Relaxed structures from a DFT study of CF3COOH adsorbed on amorphous SiO2 with 4.1 F per nm²

They can include metastable forms and reference structures, such as a clean host or a free molecule. Learned potentials proposed many of the starting structures, and made any amorphous part.

A slab (C2F9H7O56Si29), relaxed in r2SCAN+rVV10 with the first 34 atoms held:
103
Lattice="12.0481 0 0 -0.1842 12.0409 0 0 0 31" pbc="T T F"
H 6.495 8.504 5
H 1.397 2.37 5.221
H 5.891 4.253 5.189
H 11.44 11.547 5.236
O 0.269 11.591 5.618
O 0.771 2.226 5.933
O 8.161 3.645 6.092
H 10.633 4.226 6.212
Si 6.606 3.958 6.436
Si 6.571 8.685 6.449
Si 0.771 0.764 6.654
O 7.192 10.182 6.744
H 2.94 4.14 6.884
Si 9.444 3.98 7.027
O 5.941 2.668 7.147
O 7.549 7.546 7.092
O 5.076 8.57 7.086
O 2.237 0.405 7.21
O 6.488 5.182 7.481
O 9.145 0.083 7.704
O 11.695 0.874 7.784
O 9.067 5.368 7.81
O 3.884 10.753 7.875
O 9.703 2.679 7.951
Si 7.654 6.183 7.968
Si 7.948 10.878 8
Si 3.326 0.06 8.346
Si 10.2 1.178 8.301
Si 4.285 9.267 8.312
O 8.806 9.659 8.647
O 2.967 8.441 8.835
O 6.863 11.426 9.101
O 5.329 9.28 9.562
O 2.308 11.819 9.685
Si 3.009 4.289 8.329
O 3.004 5.886 8.471
O 4.468 1.168 8.657
Si 5.361 2.517 8.664
O 4.384 3.754 8.989
O 1.802 3.58 9.143
O 7.31 6.452 9.52
Si 2.832 7.025 9.567
O 6.532 2.626 9.79
O 10.339 1.091 9.901
Si 9.191 9.482 10.219
O 1.392 6.801 10.274
O 11.728 3.269 10.539
O 10.67 10.024 10.488
O 4.139 7.029 10.567
Si 1.296 3.305 10.663
O 9.023 7.962 10.73
Si 7.103 11.49 10.711
O 9.04 3.178 10.755
Si 10.451 2.36 10.912
Si 4.976 8.412 10.931
Si 7.606 2.442 10.988
Si 7.679 7.088 10.953
Si 2.003 0.287 11.138
O 7.949 0.867 11.056
O 8.155 10.348 11.097
O 1.96 1.921 11.212
O 0.315 11.817 11.342
O 6.42 7.963 11.498
O 1.682 4.583 11.615
H 4.687 5.599 11.554
Si 1.14 6.116 11.733
O 5.851 11.338 11.731
O 3.969 9.268 11.845
Si 11.415 10.607 11.797
O 7.981 5.927 12.027
O 4.661 4.922 12.265
O 11.672 6.108 12.33
O 0.234 9.352 12.328
O 2.735 11.608 12.264
O 10.72 1.825 12.399
O 7.106 2.804 12.488
O 1.897 7.171 12.717
O 10.366 11.248 12.869
Si 3.348 10.269 12.962
C 4.571 5.569 13.422
Si 1.125 8.471 13.358
Si 5.899 11.362 13.377
Si 10.269 0.701 13.458
F 9.223 4.214 13.521
Si 8.544 5.637 13.499
O 4.696 6.748 13.599
O 8.743 1.033 13.844
Si 7.378 1.902 13.825
O 6.193 0.817 13.936
Si 11.283 6.483 13.884
O 9.684 6.687 13.946
O 2.263 9.482 13.879
F 7.121 10.496 13.851
O 4.542 10.725 13.933
F 4.557 3.348 14.328
O 0.041 7.805 14.376
F 7.365 5.654 14.523
F 2.824 4.614 14.645
C 4.17 4.607 14.559
F 11.15 0.851 14.748
F 11.695 5.281 14.806
F 7.332 2.849 15.067
F 4.667 5.005 15.72

A slab (C2F9H7O56Si29), relaxed in r2SCAN+rVV10 with the first 34 atoms held:
103
Lattice="12.0481 0 0 -0.1842 12.0409 0 0 0 31" pbc="T T F"
H 6.495 8.504 5
H 1.397 2.37 5.221
H 5.891 4.253 5.189
H 11.44 11.547 5.236
O 0.269 11.591 5.618
O 0.771 2.226 5.933
O 8.161 3.645 6.092
H 10.633 4.226 6.212
Si 6.606 3.958 6.436
Si 6.571 8.685 6.449
Si 0.771 0.764 6.654
O 7.192 10.182 6.744
H 2.94 4.14 6.884
Si 9.444 3.98 7.027
O 5.941 2.668 7.147
O 7.549 7.546 7.092
O 5.076 8.57 7.086
O 2.237 0.405 7.21
O 6.488 5.182 7.481
O 9.145 0.083 7.704
O 11.695 0.874 7.784
O 9.067 5.368 7.81
O 3.884 10.753 7.875
O 9.703 2.679 7.951
Si 7.654 6.183 7.968
Si 7.948 10.878 8
Si 3.326 0.06 8.346
Si 10.2 1.178 8.301
Si 4.285 9.267 8.312
O 8.806 9.659 8.647
O 2.967 8.441 8.835
O 6.863 11.426 9.101
O 5.329 9.28 9.562
O 2.308 11.819 9.685
Si 3.011 4.297 8.33
O 3.006 5.891 8.477
O 4.47 1.164 8.659
Si 5.358 2.516 8.66
O 4.379 3.747 8.988
O 1.799 3.584 9.139
O 7.312 6.452 9.52
Si 2.849 7.027 9.583
O 6.535 2.623 9.783
O 10.342 1.099 9.903
Si 9.184 9.476 10.221
O 1.4 6.806 10.287
O 11.732 3.281 10.549
O 10.666 10.011 10.498
O 4.124 7.04 10.597
Si 1.302 3.313 10.66
O 9.011 7.96 10.736
Si 7.104 11.493 10.709
O 9.041 3.185 10.758
Si 10.454 2.37 10.911
Si 4.968 8.403 10.927
Si 7.607 2.446 10.979
Si 7.66 7.088 10.956
Si 1.993 0.292 11.13
O 7.952 0.871 11.057
O 8.156 10.354 11.099
O 1.96 1.925 11.21
O 0.301 11.829 11.328
O 6.418 7.982 11.5
O 1.708 4.58 11.619
Si 1.173 6.114 11.741
O 5.853 11.35 11.734
O 3.967 9.296 11.829
Si 11.41 10.618 11.794
O 7.97 5.936 12.039
O 11.707 6.104 12.349
O 0.254 9.38 12.337
O 2.709 11.614 12.273
O 10.717 1.837 12.403
O 7.092 2.811 12.475
O 1.923 7.182 12.731
Si 3.349 10.281 12.949
O 10.363 11.259 12.871
F 4.574 4.899 13.229
Si 1.131 8.481 13.355
Si 5.894 11.376 13.375
Si 10.261 0.713 13.457
Si 8.527 5.678 13.515
F 9.174 4.24 13.573
O 8.736 1.055 13.848
Si 7.369 1.919 13.815
O 6.184 0.832 13.935
Si 11.293 6.492 13.888
O 9.697 6.712 13.932
O 4.87 7.476 13.922
O 2.285 9.476 13.897
F 7.109 10.511 13.87
O 4.53 10.749 13.936
F 2.778 4.843 14.443
C 4.054 5.252 14.402
O 0.052 7.818 14.378
F 7.369 5.759 14.561
C 4.163 6.781 14.592
F 11.137 0.858 14.753
F 11.684 5.303 14.836
F 7.292 2.869 15.055
F 4.723 4.624 15.374
O 3.389 7.177 15.598
H 3.484 8.141 15.677

A slab (C2F9H7O56Si29), relaxed in r2SCAN+rVV10 with the first 34 atoms held:
103
Lattice="12.0481 0 0 -0.1842 12.0409 0 0 0 31" pbc="T T F"
H 6.495 8.504 5
H 1.397 2.37 5.221
H 5.891 4.253 5.189
H 11.44 11.547 5.236
O 0.269 11.591 5.618
O 0.771 2.226 5.933
O 8.161 3.645 6.092
H 10.633 4.226 6.212
Si 6.606 3.958 6.436
Si 6.571 8.685 6.449
Si 0.771 0.764 6.654
O 7.192 10.182 6.744
H 2.94 4.14 6.884
Si 9.444 3.98 7.027
O 5.941 2.668 7.147
O 7.549 7.546 7.092
O 5.076 8.57 7.086
O 2.237 0.405 7.21
O 6.488 5.182 7.481
O 9.145 0.083 7.704
O 11.695 0.874 7.784
O 9.067 5.368 7.81
O 3.884 10.753 7.875
O 9.703 2.679 7.951
Si 7.654 6.183 7.968
Si 7.948 10.878 8
Si 3.326 0.06 8.346
Si 10.2 1.178 8.301
Si 4.285 9.267 8.312
O 8.806 9.659 8.647
O 2.967 8.441 8.835
O 6.863 11.426 9.101
O 5.329 9.28 9.562
O 2.308 11.819 9.685
Si 3.017 4.297 8.327
O 3.017 5.892 8.464
O 4.472 1.163 8.659
Si 5.361 2.515 8.662
O 4.384 3.747 8.989
O 1.805 3.583 9.134
O 7.306 6.457 9.518
Si 2.847 7.022 9.575
O 6.54 2.625 9.782
O 10.356 1.105 9.903
Si 9.18 9.482 10.224
O 1.403 6.772 10.279
O 10.66 10.018 10.509
O 11.741 3.295 10.553
O 4.125 7.039 10.587
O 9.052 3.192 10.749
Si 1.312 3.311 10.655
O 9.004 7.964 10.736
Si 7.103 11.503 10.71
Si 10.464 2.378 10.908
Si 4.97 8.399 10.924
O 7.966 0.877 11.049
Si 7.619 2.451 10.975
Si 7.661 7.084 10.954
Si 2 0.283 11.134
O 8.143 10.352 11.099
O 1.951 1.915 11.206
O 0.317 11.804 11.353
O 6.406 7.953 11.521
O 1.743 4.568 11.618
O 5.851 11.379 11.734
Si 1.214 6.108 11.755
Si 11.405 10.607 11.815
O 4.011 9.266 11.886
O 7.983 5.925 12.024
O 2.745 11.605 12.248
O 10.727 1.849 12.403
O 11.756 6.045 12.393
O 0.203 9.352 12.379
O 7.116 2.825 12.473
O 1.941 7.224 12.692
O 10.358 11.269 12.879
F 4.076 2.993 13.039
Si 3.362 10.286 12.967
Si 1.146 8.481 13.369
Si 5.897 11.404 13.378
Si 10.268 0.724 13.457
Si 8.546 5.696 13.503
F 9.211 4.265 13.577
O 8.744 1.065 13.844
Si 7.384 1.938 13.817
O 6.195 0.859 13.942
Si 11.301 6.493 13.897
O 9.711 6.749 13.891
O 2.273 9.508 13.889
F 7.12 10.539 13.856
O 4.545 10.766 13.945
C 3.552 2.831 14.267
F 3.26 1.541 14.43
O 1.19 3.048 14.401
C 2.316 3.747 14.416
O 0.099 7.776 14.407
H 0.452 3.671 14.535
O 2.431 4.937 14.508
F 7.391 5.787 14.546
F 11.137 0.884 14.756
F 11.565 5.279 14.885
F 7.339 2.894 15.053
F 4.478 3.177 15.159

A slab (C2F9H7O56Si29), relaxed in r2SCAN+rVV10 with the first 34 atoms held:
103
Lattice="12.0481 0 0 -0.1842 12.0409 0 0 0 31" pbc="T T F"
H 6.495 8.504 5
H 1.397 2.37 5.221
H 5.891 4.253 5.189
H 11.44 11.547 5.236
O 0.269 11.591 5.618
O 0.771 2.226 5.933
O 8.161 3.645 6.092
H 10.633 4.226 6.212
Si 6.606 3.958 6.436
Si 6.571 8.685 6.449
Si 0.771 0.764 6.654
O 7.192 10.182 6.744
H 2.94 4.14 6.884
Si 9.444 3.98 7.027
O 5.941 2.668 7.147
O 7.549 7.546 7.092
O 5.076 8.57 7.086
O 2.237 0.405 7.21
O 6.488 5.182 7.481
O 9.145 0.083 7.704
O 11.695 0.874 7.784
O 9.067 5.368 7.81
O 3.884 10.753 7.875
O 9.703 2.679 7.951
Si 7.654 6.183 7.968
Si 7.948 10.878 8
Si 3.326 0.06 8.346
Si 10.2 1.178 8.301
Si 4.285 9.267 8.312
O 8.806 9.659 8.647
O 2.967 8.441 8.835
O 6.863 11.426 9.101
O 5.329 9.28 9.562
O 2.308 11.819 9.685
Si 3.008 4.293 8.33
O 2.989 5.887 8.48
O 4.47 1.164 8.66
Si 5.357 2.518 8.66
O 4.382 3.751 8.985
O 1.803 3.564 9.134
O 7.306 6.459 9.517
Si 2.837 7.026 9.584
O 6.542 2.623 9.774
O 10.355 1.106 9.903
Si 9.187 9.479 10.222
O 1.395 6.805 10.3
O 10.664 10.024 10.505
O 11.748 3.283 10.57
O 4.122 7.04 10.588
O 9.052 3.193 10.747
Si 1.32 3.313 10.665
O 9.007 7.963 10.736
Si 7.114 11.501 10.704
Si 10.463 2.376 10.914
Si 4.971 8.396 10.921
O 7.968 0.875 11.044
Si 7.62 2.451 10.966
Si 7.663 7.082 10.955
Si 2.004 0.289 11.135
O 8.15 10.35 11.099
O 1.974 1.92 11.217
O 0.32 11.815 11.362
O 6.408 7.956 11.52
O 1.752 4.584 11.601
O 5.863 11.367 11.733
Si 1.203 6.112 11.764
Si 11.404 10.615 11.814
O 4.013 9.269 11.885
O 7.98 5.923 12.025
O 2.753 11.618 12.257
O 10.7 1.843 12.41
O 11.75 6.051 12.403
O 0.213 9.361 12.367
O 7.103 2.81 12.461
O 1.938 7.209 12.724
O 10.348 11.269 12.874
Si 3.355 10.282 12.963
Si 1.134 8.481 13.371
Si 5.908 11.37 13.368
Si 10.243 0.72 13.464
Si 8.529 5.701 13.514
F 9.156 4.256 13.608
O 4.343 3.435 13.658
O 8.709 1.054 13.846
Si 7.357 1.941 13.808
O 6.167 0.836 13.946
Si 11.295 6.485 13.917
O 9.702 6.744 13.893
O 2.27 9.507 13.887
F 7.13 10.521 13.865
O 4.544 10.762 13.943
F 1.188 2.999 14.069
C 3.535 2.898 14.363
O 0.078 7.796 14.404
F 2.235 4.864 14.467
F 7.363 5.824 14.544
H 4.48 1.306 14.627
F 11.102 0.866 14.768
C 2.196 3.562 14.759
O 3.618 1.688 14.896
F 11.58 5.314 14.923
F 7.258 2.874 15.056
F 1.939 3.428 16.058

A slab (C2F9H7O56Si29), relaxed in r2SCAN+rVV10 with the first 34 atoms held:
103
Lattice="12.0481 0 0 -0.1842 12.0409 0 0 0 31" pbc="T T F"
H 6.495 8.504 5
H 1.397 2.37 5.221
H 5.891 4.253 5.189
H 11.44 11.547 5.236
O 0.269 11.591 5.618
O 0.771 2.226 5.933
O 8.161 3.645 6.092
H 10.633 4.226 6.212
Si 6.606 3.958 6.436
Si 6.571 8.685 6.449
Si 0.771 0.764 6.654
O 7.192 10.182 6.744
H 2.94 4.14 6.884
Si 9.444 3.98 7.027
O 5.941 2.668 7.147
O 7.549 7.546 7.092
O 5.076 8.57 7.086
O 2.237 0.405 7.21
O 6.488 5.182 7.481
O 9.145 0.083 7.704
O 11.695 0.874 7.784
O 9.067 5.368 7.81
O 3.884 10.753 7.875
O 9.703 2.679 7.951
Si 7.654 6.183 7.968
Si 7.948 10.878 8
Si 3.326 0.06 8.346
Si 10.2 1.178 8.301
Si 4.285 9.267 8.312
O 8.806 9.659 8.647
O 2.967 8.441 8.835
O 6.863 11.426 9.101
O 5.329 9.28 9.562
O 2.308 11.819 9.685
Si 2.954 4.272 8.349
O 2.961 5.87 8.492
Si 5.347 2.52 8.648
O 4.479 1.154 8.66
O 4.329 3.717 8.996
O 1.733 3.571 9.181
O 7.336 6.45 9.53
Si 2.858 7.022 9.59
O 6.583 2.665 9.689
O 10.267 1.04 9.903
Si 9.24 9.512 10.208
O 1.445 6.795 10.354
O 10.776 9.912 10.428
O 4.165 7.029 10.564
O 11.721 3.089 10.747
Si 1.286 3.25 10.719
O 9 8.016 10.747
Si 7.127 11.526 10.708
O 9.047 3.143 10.879
Si 4.977 8.406 10.917
Si 10.389 2.212 11.022
Si 7.542 2.526 10.983
Si 7.67 7.121 10.953
O 8.306 10.5 11.076
Si 2.046 0.267 11.151
O 7.793 0.944 11.177
O 2.024 1.894 11.245
O 0.355 11.776 11.32
O 6.423 8.006 11.507
O 1.685 4.528 11.662
Si 11.61 10.429 11.706
O 5.869 11.238 11.689
Si 1.213 6.079 11.795
O 3.984 9.23 11.88
O 7.98 6.029 12.103
O 0.562 9.224 12.098
O 6.821 3.101 12.315
O 2.785 11.594 12.274
O 11.73 6.133 12.363
O 10.479 1.517 12.467
O 2.022 7.055 12.827
O 10.643 10.905 12.926
Si 3.413 10.27 12.981
Si 1.277 8.429 13.327
Si 5.903 11.487 13.31
Si 10.76 0.362 13.547
O 5.981 1.002 13.668
Si 8.288 6.239 13.668
Si 6.783 2.389 13.768
Si 11.284 6.609 13.865
O 9.715 6.936 13.895
O 2.352 9.47 13.92
O 4.625 10.74 13.929
F 7.223 10.859 13.872
F 0.116 0.658 14.205
O 8.317 2.153 14.241
F 7.189 7.126 14.34
O 0.089 7.92 14.31
F 8.285 4.838 14.37
O 9.624 0.348 14.704
F 6.001 3.303 14.773
F 11.592 5.446 14.873
C 8.866 1.357 15.245
F 10.655 2.923 15.326
O 7.913 0.76 16.045
C 9.77 2.29 16.096
H 7.575 1.418 16.667
F 9.01 3.205 16.724
F 10.431 1.596 17.022
